Relaxed structures from a DFT study of a vacancy of Te in free-standing monolayer GaTe

They can include metastable forms and reference structures, such as a clean host or a free molecule. Learned potentials proposed many of the starting structures, and made any amorphous part.

A slab (Ga72Te71, charge +2), relaxed in r2SCAN+rVV10:
143
Lattice="24.3866 0 0 -12.1933 21.1194 0 0 0 21" pbc="T T F"
Te 0 2.347 8.05
Te 4.108 2.336 7.987
Te 8.145 2.347 8.041
Te 12.194 2.347 8.049
Te 16.243 2.347 8.041
Te 20.28 2.336 7.988
Te -2.044 5.908 7.988
Te 2.045 5.909 7.987
Te 6.111 5.874 8.046
Te 10.167 5.869 8.048
Te 14.22 5.869 8.048
Te 18.276 5.875 8.046
Te -4.072 9.4 8.041
Te 0 9.409 8.028
Te 4.073 9.4 8.041
Te 8.134 9.39 8.048
Te 16.253 9.39 8.048
Te -6.097 12.906 8.049
Te -2.033 12.912 8.044
Te 2.034 12.912 8.044
Te 6.097 12.906 8.049
Te 10.161 12.9 8.048
Te 14.226 12.9 8.048
Te -8.121 16.413 8.041
Te -4.06 16.422 8.043
Te 0 16.426 8.045
Te 4.06 16.422 8.044
Te 8.121 16.413 8.041
Te 12.194 16.41 8.046
Te -10.13 19.914 7.988
Te -6.077 19.935 8.028
Te -2.026 19.944 8.043
Te 2.027 19.944 8.044
Te 6.077 19.935 8.028
Te 10.131 19.914 7.988
Te 12.194 9.386 8.051
Ga 2.078 3.545 9.151
Ga 22.31 3.545 9.153
Ga 12.194 21.068 9.152
Ga 8.144 -0.001 9.302
Ga 12.194 0.001 9.312
Ga 16.243 -0.001 9.303
Ga 6.126 3.527 9.287
Ga 10.173 3.528 9.313
Ga 14.214 3.528 9.313
Ga 18.261 3.527 9.287
Ga 12.194 7.045 9.317
Ga 0 7.064 9.252
Ga 4.085 7.062 9.287
Ga 8.149 7.051 9.312
Ga 16.238 7.052 9.313
Ga 20.302 7.062 9.287
Ga -2.038 10.573 9.303
Ga 2.039 10.573 9.303
Ga 6.11 10.565 9.313
Ga 10.166 10.557 9.317
Ga 14.221 10.557 9.317
Ga 18.277 10.565 9.313
Ga -4.065 14.079 9.312
Ga 0 14.083 9.31
Ga 4.065 14.079 9.312
Ga 8.131 14.065 9.313
Ga 12.194 14.056 9.312
Ga 16.256 14.065 9.313
Ga -6.088 17.587 9.302
Ga -2.029 17.598 9.31
Ga 2.03 17.598 9.31
Ga 6.088 17.587 9.302
Ga 10.153 17.57 9.287
Ga 14.234 17.57 9.287
Ga -8.107 21.107 9.253
Ga 8.108 21.107 9.253
Ga 2.455 3.764 11.541
Ga 21.933 3.763 11.542
Ga 12.195 20.631 11.54
Ga 8.14 -0.002 11.729
Ga 12.194 0 11.739
Ga 16.247 -0.002 11.729
Ga 6.154 3.545 11.721
Ga 10.173 3.53 11.741
Ga 14.214 3.53 11.741
Ga 18.233 3.546 11.72
Ga 12.194 7.045 11.745
Ga 0 7.064 11.676
Ga 4.116 7.077 11.72
Ga 8.156 7.055 11.74
Ga 16.232 7.055 11.74
Ga 20.271 7.077 11.72
Ga -2.036 10.57 11.729
Ga 2.036 10.57 11.729
Ga 6.112 10.565 11.741
Ga 10.166 10.557 11.745
Ga 14.221 10.557 11.745
Ga 18.276 10.565 11.741
Ga 12.194 14.049 11.74
Ga -4.064 14.08 11.739
Ga 0 14.083 11.737
Ga 4.065 14.08 11.74
Ga 8.132 14.064 11.741
Ga 16.255 14.064 11.74
Ga 10.155 17.536 11.72
Ga 14.232 17.536 11.72
Ga -6.089 17.591 11.729
Ga -2.029 17.598 11.737
Ga 2.03 17.598 11.737
Ga 6.09 17.591 11.729
Ga -8.107 21.107 11.676
Ga 8.108 21.107 11.677
Te 4.055 2.332 12.989
Te 8.133 2.342 13.005
Te 12.194 2.345 13.009
Te 16.255 2.343 13.005
Te 20.331 2.332 12.989
Te -2.015 5.866 12.989
Te 2.016 5.865 12.989
Te 6.105 5.871 12.999
Te 10.165 5.867 13.013
Te 14.223 5.867 13.013
Te 18.282 5.871 12.999
Te -4.062 9.391 13.005
Te 0 9.37 12.982
Te 4.063 9.391 13.005
Te 8.131 9.389 13.013
Te 12.194 9.386 13.012
Te 16.256 9.389 13.013
Te -6.095 12.907 13.008
Te -2.03 12.904 13.003
Te 2.031 12.904 13.003
Te 6.095 12.907 13.009
Te 10.16 12.903 13.013
Te 14.227 12.903 13.013
Te -8.123 16.425 13.004
Te -4.065 16.429 13.003
Te 0 16.426 13.003
Te 4.066 16.429 13.003
Te 8.124 16.425 13.005
Te 12.194 16.417 12.999
Te -2.035 19.946 13.002
Te 2.035 19.946 13.003
Te -10.152 19.961 12.989
Te -6.11 19.954 12.982
Te 6.111 19.954 12.982
Te 10.154 19.961 12.988

A slab (Ga72Te71), relaxed in r2SCAN+rVV10:
143
Lattice="24.3866 0 0 -12.1933 21.1194 0 0 0 21" pbc="T T F"
Te 0 2.361 7.86
Te 20.37 2.366 8.149
Te -2.01 5.894 8.097
Te 2.011 5.894 8.098
Te 0 9.44 8.119
Te 12.194 16.394 8.15
Te -10.141 19.917 8.102
Te 10.142 19.917 8.102
Te -6.09 19.955 8.14
Te 6.091 19.954 8.14
Te 4.017 2.366 8.151
Te 8.104 2.358 8.199
Te 12.194 2.361 8.218
Te 16.282 2.358 8.198
Te 6.088 5.864 8.157
Te 10.156 5.861 8.203
Te 14.231 5.861 8.202
Te 18.299 5.864 8.156
Te -4.057 9.398 8.159
Te 4.058 9.398 8.16
Te 8.122 9.376 8.186
Te 12.193 9.371 8.196
Te 16.265 9.377 8.185
Te -6.094 12.908 8.179
Te -2.035 12.94 8.166
Te 2.036 12.94 8.167
Te 6.094 12.908 8.18
Te 10.156 12.887 8.182
Te 14.231 12.887 8.182
Te -8.123 16.419 8.167
Te -4.067 16.447 8.18
Te 4.068 16.447 8.18
Te 8.124 16.418 8.168
Te 0 16.454 8.184
Te -2.032 19.968 8.188
Te 2.033 19.967 8.188
Ga 0 0.101 9.163
Ga 4.063 0.009 9.378
Ga 8.115 0.006 9.44
Ga 16.272 0.006 9.439
Ga 20.324 0.01 9.376
Ga -1.922 3.527 9.357
Ga 1.921 3.527 9.356
Ga 6.041 3.522 9.428
Ga 18.346 3.522 9.427
Ga -4.036 7.032 9.389
Ga 4.037 7.032 9.389
Ga 8.108 7.027 9.443
Ga 16.279 7.028 9.442
Ga 0 7.089 9.372
Ga 10.155 10.541 9.448
Ga 14.232 10.541 9.448
Ga -6.085 10.556 9.433
Ga -2.025 10.584 9.409
Ga 2.025 10.584 9.41
Ga 6.085 10.556 9.435
Ga -8.127 14.074 9.435
Ga -4.067 14.098 9.434
Ga 0 14.102 9.432
Ga 4.067 14.098 9.435
Ga 8.128 14.073 9.436
Ga 12.193 14.055 9.431
Ga -6.103 17.623 9.425
Ga -2.035 17.621 9.444
Ga 2.035 17.621 9.443
Ga 6.104 17.623 9.425
Ga 10.17 17.589 9.395
Ga 14.217 17.588 9.394
Ga 12.194 0.008 9.46
Ga 10.141 3.518 9.467
Ga 14.246 3.518 9.466
Ga 12.194 7.026 9.46
Ga 12.194 20.916 11.586
Ga 4.027 0.041 11.799
Ga 20.361 0.042 11.797
Ga -1.38 3.445 11.759
Ga 1.38 3.446 11.759
Ga -4.002 6.989 11.813
Ga 4.003 6.989 11.814
Ga 0 7.105 11.802
Ga -2.025 10.584 11.836
Ga 2.025 10.584 11.837
Ga 10.182 17.57 11.822
Ga 14.205 17.569 11.822
Ga 8.095 0.014 11.866
Ga 12.194 0.012 11.885
Ga 16.292 0.014 11.865
Ga 5.909 3.515 11.853
Ga 10.109 3.515 11.895
Ga 14.278 3.515 11.894
Ga 18.478 3.515 11.852
Ga 8.091 7.014 11.87
Ga 12.194 7.019 11.887
Ga 16.296 7.014 11.869
Ga -6.073 10.541 11.86
Ga 6.074 10.541 11.862
Ga 10.15 10.535 11.874
Ga 14.237 10.535 11.874
Ga 12.193 14.045 11.857
Ga -4.07 14.103 11.86
Ga 0 14.103 11.859
Ga 4.07 14.103 11.86
Ga 8.129 14.072 11.863
Ga 16.258 14.072 11.862
Ga -6.115 17.638 11.853
Ga -2.039 17.626 11.871
Ga 2.04 17.626 11.87
Ga 6.115 17.638 11.853
Te 3.708 2.388 12.965
Te 20.679 2.388 12.964
Te -1.944 5.793 13.019
Te 1.944 5.794 13.02
Te -10.219 19.984 13.033
Te 10.219 19.985 13.033
Te 8.007 2.359 13.11
Te 12.194 2.359 13.134
Te 16.381 2.359 13.109
Te 6.028 5.855 13.113
Te 10.137 5.865 13.14
Te 14.25 5.865 13.14
Te 18.359 5.855 13.111
Te -4.023 9.351 13.085
Te 0 9.421 13.1
Te 4.023 9.351 13.086
Te 8.105 9.369 13.125
Te 12.194 9.375 13.135
Te 16.282 9.369 13.124
Te -6.088 12.902 13.117
Te -2.037 12.927 13.111
Te 2.037 12.927 13.111
Te 6.089 12.902 13.118
Te 10.156 12.892 13.125
Te 14.231 12.892 13.124
Te -8.143 16.442 13.106
Te 8.144 16.443 13.106
Te 12.194 16.407 13.105
Te -4.086 16.456 13.116
Te 0 16.45 13.123
Te 4.086 16.456 13.116
Te -6.158 19.988 13.11
Te -2.054 19.972 13.132
Te 2.055 19.972 13.132
Te 6.159 19.988 13.109

A slab (Ga72Te71), relaxed in r2SCAN+rVV10:
143
Lattice="24.3866 0 0 -12.1933 21.1194 0 0 0 21" pbc="T T F"
Te 0.011 2.34 7.856
Te 4.073 2.316 8.106
Te 20.286 2.344 8.107
Te -2.049 5.899 8.107
Te 0.008 9.389 8.143
Te -6.053 19.92 8.125
Te 6.098 19.938 8.143
Te -10.13 19.953 8.108
Te 8.131 2.336 8.167
Te 12.19 2.345 8.185
Te 16.245 2.348 8.171
Te 2.023 5.814 8.158
Te 6.088 5.861 8.161
Te 10.147 5.867 8.192
Te 14.205 5.873 8.186
Te 18.261 5.884 8.154
Te -4.072 9.396 8.17
Te 4.059 9.361 8.199
Te 8.119 9.386 8.206
Te 12.178 9.395 8.201
Te 16.241 9.401 8.186
Te -6.097 12.909 8.185
Te -2.019 12.896 8.183
Te 2.047 12.897 8.19
Te 6.106 12.901 8.221
Te 10.157 12.915 8.206
Te 14.218 12.918 8.191
Te -8.119 16.428 8.166
Te -4.041 16.408 8.174
Te 0.02 16.415 8.186
Te 4.08 16.418 8.191
Te 8.148 16.443 8.199
Te 12.193 16.436 8.163
Te -2.005 19.935 8.174
Te 2.048 19.94 8.183
Te 10.2 19.978 8.157
Ga -1.945 3.469 9.164
Ga 0.057 0.1 9.36
Ga 1.975 3.418 9.364
Ga 6.072 3.502 9.396
Ga 10.148 3.513 9.44
Ga 14.217 3.523 9.44
Ga 18.283 3.533 9.397
Ga 0.006 7.036 9.38
Ga 4.037 6.993 9.43
Ga 8.105 7.029 9.448
Ga 20.307 7.039 9.398
Ga 16.235 7.053 9.434
Ga -2.018 10.544 9.427
Ga 2.028 10.546 9.441
Ga 18.283 10.565 9.44
Ga -8.13 14.094 9.44
Ga -4.052 14.069 9.44
Ga 0.014 14.069 9.446
Ga 12.191 14.105 9.448
Ga -10.157 17.629 9.396
Ga -6.076 17.595 9.417
Ga -2.016 17.59 9.437
Ga 2.048 17.593 9.446
Ga 6.106 17.61 9.441
Ga 10.187 17.646 9.432
Ga -8.087 21.096 9.38
Ga -4.051 21.102 9.417
Ga 0.015 21.114 9.44
Ga 4.085 21.115 9.428
Ga 8.135 21.116 9.381
Ga 12.173 7.044 9.452
Ga 6.081 10.544 9.468
Ga 10.147 10.568 9.464
Ga 14.211 10.575 9.452
Ga 4.068 14.077 9.461
Ga 8.135 14.101 9.469
Ga 22.193 3.612 11.591
Ga 20.372 0.012 11.802
Ga 0.249 0.607 11.765
Ga 1.629 2.999 11.767
Ga 6.017 3.493 11.82
Ga 18.275 3.553 11.825
Ga 0.014 6.989 11.801
Ga 20.287 7.036 11.826
Ga -6.076 17.596 11.844
Ga -10.177 17.681 11.82
Ga -8.076 21.09 11.81
Ga -4.052 21.103 11.844
Ga 10.13 3.511 11.867
Ga 14.217 3.524 11.867
Ga 3.968 6.885 11.855
Ga 8.085 7.021 11.875
Ga 12.165 7.044 11.878
Ga 16.227 7.057 11.861
Ga -2.011 10.527 11.855
Ga 2.025 10.524 11.868
Ga 6.064 10.518 11.897
Ga 10.141 10.571 11.89
Ga 14.208 10.582 11.878
Ga 18.282 10.564 11.867
Ga -8.137 14.111 11.867
Ga -4.05 14.065 11.865
Ga 0.016 14.062 11.873
Ga 4.071 14.075 11.886
Ga 8.148 14.129 11.897
Ga 12.188 14.126 11.876
Ga -2.015 17.589 11.864
Ga 2.055 17.594 11.873
Ga 6.124 17.623 11.868
Ga 10.245 17.761 11.857
Ga 0.02 21.114 11.865
Ga 4.103 21.117 11.856
Te 3.948 2.31 13.023
Te 20.386 2.378 13.035
Te 1.89 5.543 12.965
Te -2.027 5.794 13.035
Te -10.187 20.065 13.021
Te 10.369 20.232 12.967
Te 8.073 2.331 13.093
Te 12.183 2.343 13.123
Te 16.278 2.352 13.109
Te 6.05 5.816 13.118
Te 10.132 5.856 13.129
Te 14.21 5.87 13.128
Te 18.274 5.876 13.108
Te 0.002 9.315 13.113
Te 4.012 9.278 13.114
Te -4.059 9.366 13.11
Te 8.112 9.369 13.144
Te 12.181 9.393 13.138
Te 16.246 9.398 13.128
Te -6.099 12.916 13.122
Te -2.019 12.875 13.119
Te 2.041 12.876 13.134
Te 6.104 12.902 13.135
Te 10.168 12.929 13.144
Te 14.22 12.936 13.13
Te -4.052 16.413 13.116
Te 0.018 16.415 13.127
Te 4.094 16.434 13.133
Te -8.143 16.482 13.094
Te 8.196 16.526 13.115
Te 12.213 16.492 13.118
Te -6.071 19.931 13.11
Te -2.015 19.941 13.116
Te 2.066 19.951 13.12
Te 6.16 19.979 13.113

A slab (Ga72Te71), relaxed in r2SCAN+rVV10:
143
Lattice="24.3866 0 0 -12.1933 21.1194 0 0 0 21" pbc="T T F"
Te 0.001 2.344 7.805
Te 4.064 2.337 8.17
Te 8.125 2.346 8.229
Te 16.262 2.346 8.229
Te 20.322 2.337 8.171
Te 12.194 2.35 8.25
Te -2.025 5.864 8.175
Te 2.025 5.862 8.176
Te 6.104 5.871 8.204
Te 10.162 5.868 8.249
Te 14.224 5.868 8.249
Te 18.282 5.872 8.203
Te -4.061 9.381 8.233
Te 0 9.406 8.181
Te 4.062 9.38 8.234
Te -2.034 12.907 8.235
Te 2.035 12.907 8.235
Te -8.132 16.435 8.232
Te -4.061 16.421 8.234
Te 0.001 16.424 8.24
Te 4.063 16.421 8.234
Te 8.133 16.435 8.233
Te 12.194 16.424 8.203
Te -6.075 19.934 8.179
Te -2.027 19.945 8.233
Te 2.029 19.946 8.233
Te 6.077 19.934 8.179
Te -10.16 19.96 8.173
Te 10.163 19.961 8.175
Te 8.13 9.389 8.251
Te 12.193 9.389 8.257
Te 16.257 9.39 8.25
Te -6.1 12.905 8.254
Te 6.101 12.905 8.254
Te 10.161 12.909 8.251
Te 14.226 12.91 8.251
Ga 0.002 0.139 9.324
Ga -1.912 3.444 9.286
Ga 1.914 3.443 9.293
Ga 0.001 7.058 9.428
Ga -8.11 21.106 9.428
Ga 8.112 21.106 9.428
Ga 6.071 3.522 9.453
Ga 10.151 3.517 9.502
Ga 14.235 3.518 9.502
Ga 18.315 3.523 9.453
Ga 4.053 7.012 9.458
Ga 8.121 7.036 9.496
Ga 12.193 7.04 9.511
Ga 16.265 7.037 9.496
Ga 20.333 7.014 9.457
Ga -6.089 10.553 9.505
Ga -2.021 10.554 9.481
Ga 2.022 10.554 9.481
Ga 6.089 10.553 9.506
Ga 10.159 10.565 9.513
Ga 14.227 10.565 9.513
Ga -8.132 14.094 9.505
Ga -4.061 14.08 9.5
Ga 0.001 14.076 9.496
Ga 4.062 14.08 9.501
Ga 8.132 14.094 9.505
Ga 12.193 14.096 9.497
Ga -10.177 17.63 9.456
Ga -6.093 17.61 9.479
Ga -2.033 17.599 9.495
Ga 2.034 17.599 9.495
Ga 6.094 17.61 9.48
Ga 10.179 17.63 9.457
Ga -4.072 21.111 9.478
Ga 0.001 21.117 9.498
Ga 4.073 21.111 9.479
Ga -1.666 3.278 11.731
Ga 1.65 3.261 11.735
Ga 0.007 0.567 11.752
Ga 0.001 7.019 11.849
Ga 4.057 0.001 11.85
Ga 12.194 -0.001 11.923
Ga 20.333 0.002 11.85
Ga 6.002 3.521 11.877
Ga 10.132 3.515 11.929
Ga 14.254 3.516 11.929
Ga 18.382 3.523 11.878
Ga 4.013 6.945 11.882
Ga 20.37 6.949 11.881
Ga 8.109 7.03 11.924
Ga 12.193 7.037 11.938
Ga 16.276 7.031 11.923
Ga -6.077 10.537 11.933
Ga -2.016 10.536 11.908
Ga 2.017 10.536 11.909
Ga 6.077 10.536 11.933
Ga 10.156 10.567 11.939
Ga 14.23 10.568 11.939
Ga -8.141 14.116 11.932
Ga -4.062 14.079 11.925
Ga 0.001 14.07 11.923
Ga 4.063 14.079 11.926
Ga 8.142 14.116 11.933
Ga 12.193 14.113 11.925
Ga -6.105 17.621 11.906
Ga -2.037 17.601 11.922
Ga 2.039 17.601 11.922
Ga 6.107 17.622 11.907
Ga -10.216 17.706 11.879
Ga 10.219 17.708 11.88
Ga -4.088 21.116 11.906
Ga 4.09 21.116 11.906
Te 3.866 2.357 13.036
Te 20.519 2.359 13.037
Te -1.939 5.663 13.029
Te 1.936 5.655 13.026
Te -10.29 20.144 13.025
Te 10.296 20.149 13.023
Te 8.052 2.346 13.152
Te 12.193 2.348 13.177
Te 16.334 2.346 13.152
Te 6.06 5.843 13.166
Te 18.325 5.845 13.166
Te 10.147 5.862 13.187
Te 14.239 5.863 13.187
Te -4.024 9.315 13.154
Te 0 9.335 13.166
Te 4.024 9.312 13.154
Te 8.118 9.377 13.189
Te 12.193 9.389 13.195
Te 16.268 9.378 13.188
Te -6.099 12.908 13.179
Te -2.032 12.885 13.175
Te 2.033 12.885 13.175
Te 6.099 12.908 13.179
Te 10.166 12.927 13.188
Te 14.221 12.927 13.188
Te -4.079 16.433 13.175
Te 0.001 16.424 13.177
Te 4.08 16.434 13.175
Te -8.172 16.505 13.151
Te 8.174 16.506 13.151
Te 12.194 16.481 13.166
Te -6.13 19.966 13.166
Te -2.046 19.954 13.173
Te 2.048 19.955 13.173
Te 6.133 19.967 13.166

A slab (Ga72Te71, net moment 2 μB), relaxed in r2SCAN+rVV10:
143
Lattice="24.3866 0 0 -12.1933 21.1194 0 0 0 21" pbc="T T F"
Te -0.003 2.273 7.876
Te -10.135 19.885 8.049
Te 10.137 19.886 8.049
Te 20.342 2.338 8.144
Te -2.013 5.891 8.141
Te 2.011 5.886 8.148
Te 18.294 5.861 8.148
Te -4.054 9.39 8.144
Te 0 9.435 8.11
Te 4.053 9.387 8.147
Te -6.088 12.892 8.147
Te -2.034 12.928 8.148
Te 2.035 12.928 8.149
Te 6.089 12.89 8.15
Te 10.154 12.873 8.143
Te 14.232 12.874 8.142
Te -8.115 16.395 8.121
Te -4.063 16.435 8.148
Te 4.065 16.435 8.148
Te 8.117 16.395 8.122
Te 12.193 16.377 8.094
Te -6.084 19.94 8.106
Te 6.086 19.941 8.104
Te 4.041 2.336 8.151
Te 8.108 2.35 8.178
Te 12.192 2.353 8.195
Te 16.276 2.35 8.175
Te 6.09 5.859 8.153
Te 10.156 5.853 8.182
Te 14.228 5.853 8.18
Te 8.12 9.367 8.165
Te 12.192 9.361 8.168
Te 16.265 9.368 8.162
Te 0.001 16.444 8.154
Te -2.031 19.96 8.158
Te 2.032 19.96 8.158
Ga -1.921 3.469 9.257
Ga 1.915 3.463 9.263
Ga 14.22 17.564 9.35
Ga 12.194 21.088 9.267
Ga 6.058 3.516 9.417
Ga 10.144 3.511 9.448
Ga 14.242 3.512 9.446
Ga 18.327 3.517 9.412
Ga -4.061 7.04 9.393
Ga 4.059 7.037 9.398
Ga 8.117 7.025 9.429
Ga 12.192 7.022 9.438
Ga 16.267 7.026 9.426
Ga -0.002 7.108 9.393
Ga 6.087 10.55 9.416
Ga 10.157 10.538 9.419
Ga 14.229 10.539 9.418
Ga -6.088 10.551 9.413
Ga -2.028 10.581 9.401
Ga 2.028 10.581 9.403
Ga 12.193 14.05 9.387
Ga -4.07 14.091 9.407
Ga 0.001 14.097 9.41
Ga 4.071 14.091 9.409
Ga 8.126 14.061 9.4
Ga 16.261 14.061 9.398
Ga -6.107 17.605 9.39
Ga -2.035 17.611 9.414
Ga 2.037 17.611 9.414
Ga 6.109 17.606 9.39
Ga 10.168 17.565 9.351
Ga -8.142 21.069 9.355
Ga -4.079 21.109 9.413
Ga 0.001 21.117 9.433
Ga 4.081 21.11 9.411
Ga 8.143 21.073 9.351
Ga 0.018 0.237 11.74
Ga -1.425 3.524 11.697
Ga 1.402 3.499 11.7
Ga 3.992 -0.002 11.779
Ga 8.091 0 11.839
Ga 16.3 0.001 11.837
Ga 20.401 0.003 11.774
Ga 5.926 3.513 11.843
Ga 18.458 3.516 11.839
Ga -4.039 7.027 11.818
Ga 4.033 7.021 11.823
Ga -0.001 7.146 11.82
Ga 6.082 10.548 11.843
Ga 10.154 10.538 11.845
Ga 14.232 10.539 11.844
Ga -6.083 10.55 11.84
Ga -2.031 10.594 11.829
Ga 2.031 10.595 11.83
Ga -4.077 14.105 11.833
Ga 0.001 14.105 11.836
Ga 4.079 14.106 11.834
Ga 8.131 14.075 11.827
Ga 12.193 14.053 11.813
Ga 16.257 14.072 11.825
Ga -6.127 17.629 11.818
Ga -2.041 17.62 11.84
Ga 2.044 17.621 11.84
Ga 6.13 17.632 11.818
Ga 10.191 17.596 11.777
Ga 14.201 17.588 11.776
Ga 12.195 0.002 11.858
Ga 10.112 3.509 11.875
Ga 14.274 3.51 11.874
Ga 8.104 7.017 11.856
Ga 12.192 7.018 11.865
Ga 16.28 7.018 11.853
Te 3.695 2.384 12.89
Te 20.688 2.39 12.889
Te -1.963 5.837 12.999
Te 1.954 5.823 12.995
Te -10.23 19.95 12.985
Te 10.245 19.964 12.977
Te 8.014 2.346 13.091
Te 12.194 2.349 13.112
Te 16.373 2.348 13.088
Te 6.043 5.852 13.102
Te 10.143 5.858 13.124
Te 14.243 5.859 13.122
Te 18.341 5.855 13.098
Te -4.037 9.376 13.086
Te 4.034 9.372 13.088
Te 8.111 9.371 13.104
Te 12.193 9.374 13.108
Te 16.275 9.372 13.102
Te 0 9.454 13.108
Te -6.094 12.905 13.092
Te -2.04 12.939 13.09
Te 2.042 12.94 13.091
Te 6.095 12.905 13.093
Te 10.16 12.893 13.086
Te 14.227 12.894 13.085
Te -8.15 16.431 13.061
Te 8.154 16.436 13.061
Te 12.194 16.404 13.052
Te -4.09 16.457 13.083
Te 0.002 16.452 13.095
Te 4.093 16.459 13.084
Te -6.16 19.981 13.076
Te -2.053 19.965 13.104
Te 2.057 19.966 13.103
Te 6.167 19.985 13.074

A slab (Ga72Te71), relaxed in r2SCAN+rVV10:
143
Lattice="24.3866 0 0 -12.1933 21.1194 0 0 0 21" pbc="T T F"
Te 0.001 2.357 7.814
Te 4.042 2.349 8.171
Te 20.346 2.35 8.173
Te 8.116 2.351 8.229
Te 16.272 2.351 8.229
Te -2.018 5.875 8.155
Te 2.019 5.876 8.154
Te 6.098 5.869 8.194
Te 10.16 5.865 8.244
Te 14.227 5.865 8.244
Te 18.289 5.868 8.195
Te -4.059 9.388 8.215
Te 0 9.422 8.165
Te 4.06 9.389 8.214
Te 8.127 9.384 8.239
Te 12.194 9.381 8.248
Te 16.261 9.383 8.239
Te -6.098 12.906 8.239
Te -2.035 12.921 8.221
Te 2.035 12.922 8.221
Te 6.098 12.907 8.239
Te 10.159 12.899 8.238
Te 14.228 12.899 8.238
Te -8.129 16.428 8.219
Te -4.064 16.431 8.227
Te 0 16.437 8.232
Te 4.064 16.431 8.226
Te 8.129 16.428 8.218
Te 12.194 16.409 8.194
Te -10.151 19.942 8.16
Te -6.081 19.942 8.173
Te 6.082 19.942 8.173
Te 10.151 19.942 8.16
Te -2.029 19.954 8.228
Te 2.029 19.954 8.228
Te 12.194 2.354 8.251
Ga 0 0.138 9.239
Ga -1.907 3.474 9.327
Ga 1.909 3.475 9.324
Ga 4.079 -0.001 9.419
Ga 20.308 -0.001 9.419
Ga -4.046 7.02 9.439
Ga 4.046 7.021 9.439
Ga 0 7.073 9.415
Ga 10.176 17.61 9.443
Ga 14.211 17.61 9.443
Ga 12.193 0.001 9.496
Ga 6.056 3.523 9.452
Ga 10.146 3.517 9.501
Ga 14.241 3.517 9.501
Ga 18.331 3.523 9.453
Ga 8.115 7.031 9.488
Ga 12.194 7.033 9.506
Ga 16.273 7.031 9.488
Ga -6.086 10.553 9.491
Ga -2.022 10.566 9.464
Ga 2.023 10.567 9.464
Ga 6.086 10.553 9.49
Ga 10.157 10.554 9.502
Ga 14.23 10.554 9.502
Ga -8.13 14.086 9.492
Ga -4.063 14.088 9.489
Ga 0 14.087 9.485
Ga 4.064 14.088 9.488
Ga 8.131 14.086 9.492
Ga 12.194 14.077 9.485
Ga -6.097 17.616 9.471
Ga -2.034 17.609 9.489
Ga 2.034 17.608 9.489
Ga 6.098 17.616 9.47
Ga -4.075 21.117 9.474
Ga 4.075 21.117 9.474
Ga -0.001 0.256 11.695
Ga 4.045 0.021 11.839
Ga 20.341 0.021 11.839
Ga -1.492 3.319 11.753
Ga 1.497 3.322 11.75
Ga 0 7.055 11.838
Ga 8.1 0.004 11.902
Ga 12.193 0.004 11.921
Ga 16.287 0.004 11.901
Ga 5.956 3.519 11.877
Ga 10.121 3.515 11.929
Ga 14.267 3.514 11.929
Ga 18.432 3.518 11.877
Ga -4.006 6.959 11.863
Ga 4.007 6.96 11.863
Ga 8.101 7.022 11.916
Ga 12.194 7.028 11.933
Ga 16.287 7.021 11.916
Ga -6.073 10.535 11.918
Ga 6.074 10.535 11.918
Ga -2.019 10.554 11.891
Ga 2.02 10.555 11.891
Ga 10.154 10.552 11.928
Ga 14.234 10.552 11.928
Ga -8.136 14.098 11.919
Ga -4.065 14.089 11.914
Ga 0 14.084 11.912
Ga 4.065 14.089 11.913
Ga 8.136 14.097 11.919
Ga 12.194 14.082 11.912
Ga -6.11 17.63 11.898
Ga -2.039 17.612 11.916
Ga 2.039 17.612 11.916
Ga 6.111 17.63 11.898
Ga 10.203 17.647 11.868
Ga 14.183 17.648 11.868
Te 3.782 2.376 13.005
Te 20.605 2.375 13.005
Te -1.934 5.705 13.028
Te 1.935 5.706 13.027
Te -10.262 20.079 13.036
Te 10.262 20.078 13.037
Te 8.027 2.352 13.145
Te 16.36 2.351 13.145
Te -4.02 9.324 13.138
Te 4.021 9.325 13.139
Te -8.161 16.481 13.147
Te 8.161 16.48 13.147
Te 12.194 2.352 13.173
Te 6.045 5.846 13.156
Te 18.343 5.846 13.156
Te 10.142 5.862 13.182
Te 14.245 5.862 13.182
Te 0 9.369 13.152
Te 8.112 9.372 13.177
Te 12.194 9.382 13.186
Te 16.276 9.372 13.177
Te -6.094 12.904 13.168
Te -2.034 12.901 13.163
Te 2.034 12.901 13.163
Te 6.094 12.904 13.168
Te 10.161 12.912 13.177
Te 14.226 12.912 13.177
Te -4.083 16.444 13.165
Te 0 16.435 13.17
Te 4.083 16.443 13.164
Te 12.193 16.45 13.154
Te -6.144 19.977 13.156
Te -2.051 19.963 13.17
Te 2.051 19.962 13.17
Te 6.144 19.977 13.156
